Relaxed surfaces of Y3NiTe2 (C2/m)

Miller indices refer to the conventional cell with roughly a = 7.3 Å, b = 12.7 Å, c = 7.6 Å, beta = 109.0°. A slab's termination, or an adsorbate's site, needn't be the most stable one. Unless it was free, the lattice is the bulk crystal's, which may come from another functional.

A (10-1) slab with N added as an adsorbate (1 N, 6 Ni, 12 Te and 18 Y atoms), relaxed in RPBE with the first 22 atoms held:
37
Lattice="8.758 0 0 0 12.674 0 0 0 21.8451" pbc="T T F"
Te 6.722 6.337 6.13
Te 2.367 2.029 6.372
Te 2.456 6.337 6.439
Te 2.367 10.645 6.372
Y 8.649 0 6.684
Y 4.717 4.024 6.71
Y 4.717 8.65 6.71
Y 4.906 0 6.762
Ni 6.747 2.122 6.856
Ni 6.747 10.552 6.856
Y 0.061 4.111 7.019
Y 0.061 8.563 7.019
Y 6.732 2.327 9.542
Y 6.732 10.347 9.542
Te 0 0 9.673
Te 4.379 0 9.673
Ni 0 4.26 9.673
Te 4.379 4.377 9.673
Y 1.835 6.337 9.666
Y 6.923 6.337 9.679
Te 4.379 8.297 9.673
Ni 0 8.414 9.673
Y 2.036 2.334 9.854
Y 2.036 10.34 9.854
Y 0.046 4.094 12.298
Y 0.046 8.58 12.298
Ni 2.113 1.925 12.501
Ni 2.113 10.749 12.501
Y 4.026 4.007 12.641
Y 4.026 8.667 12.641
Y 4.203 0 12.666
Y 8.7 0 12.7
Te 6.336 6.337 12.857
N 2.066 0 13.016
Te 6.457 2.157 13.104
Te 6.457 10.517 13.104
Te 2.069 6.337 13.259

A (10-1) slab with N added as an adsorbate (1 N, 6 Ni, 12 Te and 18 Y atoms), relaxed in RPBE with the first 22 atoms held:
37
Lattice="8.758 0 0 0 12.674 0 0 0 21.8451" pbc="T T F"
Te 6.722 6.337 6.13
Te 2.367 2.029 6.372
Te 2.456 6.337 6.439
Te 2.367 10.645 6.372
Y 8.649 0 6.684
Y 4.717 4.024 6.71
Y 4.717 8.65 6.71
Y 4.906 0 6.762
Ni 6.747 2.122 6.856
Ni 6.747 10.552 6.856
Y 0.061 4.111 7.019
Y 0.061 8.563 7.019
Y 6.732 2.327 9.542
Y 6.732 10.347 9.542
Te 0 0 9.673
Te 4.379 0 9.673
Ni 0 4.26 9.673
Te 4.379 4.377 9.673
Y 1.835 6.337 9.666
Y 6.923 6.337 9.679
Te 4.379 8.297 9.673
Ni 0 8.414 9.673
Y 2.021 10.339 9.883
Y 2.044 2.31 9.956
N 2.109 9.822 12.134
Y 0.017 4.268 12.315
Y 0.142 8.692 12.314
Y 4.231 0.344 12.639
Ni 2.109 2.091 12.579
Y 3.951 8.77 12.623
Y 8.658 0.358 12.658
Y 4.073 4.212 12.657
Ni 2.069 11.563 12.664
Te 6.367 6.449 12.867
Te 6.443 10.72 12.979
Te 6.446 2.381 13.299
Te 2.074 6.426 13.416

A (10-1) slab (6 Ni, 12 Te and 18 Y atoms), relaxed in RPBE with the first 22 atoms held:
36
Lattice="8.758 0 0 0 12.674 0 0 0 21.8451" pbc="T T F"
Te 6.722 6.337 6.13
Te 2.367 2.029 6.372
Te 2.456 6.337 6.439
Te 2.367 10.645 6.372
Y 8.649 0 6.684
Y 4.717 4.024 6.71
Y 4.717 8.65 6.71
Y 4.906 0 6.762
Ni 6.747 2.122 6.856
Ni 6.747 10.552 6.856
Y 0.061 4.111 7.019
Y 0.061 8.563 7.019
Y 6.732 2.327 9.542
Y 6.732 10.347 9.542
Te 0 0 9.673
Te 4.379 0 9.673
Ni 0 4.26 9.673
Te 4.379 4.377 9.673
Y 1.835 6.337 9.666
Y 6.923 6.337 9.679
Te 4.379 8.297 9.673
Ni 0 8.414 9.673
Y 2.022 2.331 9.792
Y 2.022 10.343 9.792
Y 8.701 4.108 12.323
Y 8.701 8.566 12.323
Ni 2.011 2.118 12.479
Ni 2.011 10.556 12.479
Y 3.855 0 12.585
Y 4.037 4.022 12.633
Y 4.037 8.652 12.633
Y 0.105 0 12.66
Te 6.31 6.337 12.903
Te 6.39 2.031 12.976
Te 6.39 10.643 12.976
Te 2.04 6.337 13.245

A (131) slab with N added as an adsorbate (1 N, 6 Ni, 12 Te and 18 Y atoms), relaxed in RPBE with the first 22 atoms held:
37
Lattice="9.7473 0 0 4.3102 11.4113 0 0 0 21.8641" pbc="T T F"
Te 8.883 6.595 6.11
Te 6.702 0.895 6.373
Te 4.903 4.613 6.411
Te 12.745 8.449 6.435
Y 0.097 0.007 6.689
Y 11.672 5.344 6.712
Y 9.699 9.551 6.69
Y 3.479 1.656 6.795
Ni 10.665 2.745 6.873
Ni 7.032 10.38 6.884
Y 7.95 3.693 7.021
Y 6.021 7.69 7.023
Y 10.514 2.972 9.57
Te 10.221 9.488 9.605
Y 7.164 10.173 9.573
Te 0 0 9.682
Ni 7.878 3.879 9.683
Y 5.325 4.879 9.67
Te 2.155 5.706 9.682
Y 8.732 6.532 9.694
Ni 6.18 7.533 9.681
Te 3.836 1.924 9.76
Y 3.554 8.434 9.827
Y 6.881 1.187 9.959
N 3.631 8.044 12.117
Y 7.919 3.803 12.311
Y 5.859 7.776 12.336
Ni 12.587 9.646 12.526
Ni 6.928 0.924 12.562
Y 2.423 6.304 12.619
Y 10.015 9.867 12.605
Y 9.657 0.473 12.68
Y 4.266 1.982 12.692
Te 1.28 3.204 13.01
Te 9.117 6.877 12.961
Te 7.049 10.639 13.083
Te 5.108 4.894 13.37

A (131) slab with N added as an adsorbate (1 N, 6 Ni, 12 Te and 18 Y atoms), relaxed in RPBE with the first 22 atoms held:
37
Lattice="9.7473 0 0 4.3102 11.4113 0 0 0 21.8641" pbc="T T F"
Te 8.883 6.595 6.11
Te 6.702 0.895 6.373
Te 4.903 4.613 6.411
Te 12.745 8.449 6.435
Y 0.097 0.007 6.689
Y 11.672 5.344 6.712
Y 9.699 9.551 6.69
Y 3.479 1.656 6.795
Ni 10.665 2.745 6.873
Ni 7.032 10.38 6.884
Y 7.95 3.693 7.021
Y 6.021 7.69 7.023
Y 10.514 2.972 9.57
Te 10.221 9.488 9.605
Y 7.164 10.173 9.573
Te 0 0 9.682
Ni 7.878 3.879 9.683
Y 5.325 4.879 9.67
Te 2.155 5.706 9.682
Y 8.732 6.532 9.694
Ni 6.18 7.533 9.681
Te 3.836 1.924 9.76
Y 6.879 1.238 9.837
Y 3.541 8.432 9.83
Y 7.971 3.626 12.316
Y 6.011 7.718 12.325
Ni 7.029 0.818 12.5
Ni 13.008 8.789 12.506
Y 2.377 6.128 12.649
Y 10.297 9.598 12.637
Y 0.064 0.101 12.714
Y 4.401 1.839 12.675
Te 1.303 3.021 12.945
Te 9.086 6.68 12.966
N 12.227 10.526 13.016
Te 7.317 10.501 13.099
Te 5.14 4.803 13.233

A (131) slab with N added as an adsorbate (1 N, 6 Ni, 12 Te and 18 Y atoms), relaxed in RPBE with the first 22 atoms held:
37
Lattice="9.7473 0 0 4.3102 11.4113 0 0 0 21.8641" pbc="T T F"
Te 8.883 6.595 6.11
Te 6.702 0.895 6.373
Te 4.903 4.613 6.411
Te 12.745 8.449 6.435
Y 0.097 0.007 6.689
Y 11.672 5.344 6.712
Y 9.699 9.551 6.69
Y 3.479 1.656 6.795
Ni 10.665 2.745 6.873
Ni 7.032 10.38 6.884
Y 7.95 3.693 7.021
Y 6.021 7.69 7.023
Y 10.514 2.972 9.57
Te 10.221 9.488 9.605
Y 7.164 10.173 9.573
Te 0 0 9.682
Ni 7.878 3.879 9.683
Y 5.325 4.879 9.67
Te 2.155 5.706 9.682
Y 8.732 6.532 9.694
Ni 6.18 7.533 9.681
Te 3.836 1.924 9.76
Y 6.873 1.266 9.793
Y 3.571 8.401 9.801
Y 8.012 3.841 12.318
Y 6.086 7.657 12.353
Ni 6.856 1.239 12.465
Ni 3.427 8.472 12.526
Y 10.429 9.867 12.647
Y 9.546 0.107 12.725
Y 4.189 1.899 12.683
Y 2.402 6.002 12.653
Te 1.242 3.02 12.98
Te 9.193 6.852 12.966
Te 7.195 10.533 13.014
N 12.486 9.966 13.239
Te 5.174 4.76 13.322

A (131) slab (6 Ni, 12 Te and 18 Y atoms), relaxed in RPBE with the first 22 atoms held:
36
Lattice="9.7473 0 0 4.3102 11.4113 0 0 0 21.8641" pbc="T T F"
Te 8.883 6.595 6.11
Te 6.702 0.895 6.373
Te 4.903 4.613 6.411
Te 12.745 8.449 6.435
Y 0.097 0.007 6.689
Y 11.672 5.344 6.712
Y 9.699 9.551 6.69
Y 3.479 1.656 6.795
Ni 10.665 2.745 6.873
Ni 7.032 10.38 6.884
Y 7.95 3.693 7.021
Y 6.021 7.69 7.023
Y 10.514 2.972 9.57
Te 10.221 9.488 9.605
Y 7.164 10.173 9.573
Te 0 0 9.682
Ni 7.878 3.879 9.683
Y 5.325 4.879 9.67
Te 2.155 5.706 9.682
Y 8.732 6.532 9.694
Ni 6.18 7.533 9.681
Te 3.836 1.924 9.76
Y 6.895 1.238 9.788
Y 3.546 8.44 9.794
Y 8.042 3.721 12.339
Y 6.109 7.72 12.344
Ni 7.03 1.034 12.477
Ni 3.392 8.669 12.495
Y 10.579 9.759 12.568
Y 4.362 1.862 12.672
Y 2.396 6.07 12.651
Y 13.966 11.405 12.676
Te 1.317 2.962 12.929
Te 9.161 6.8 12.951
Te 7.359 10.517 12.994
Te 5.181 4.815 13.263
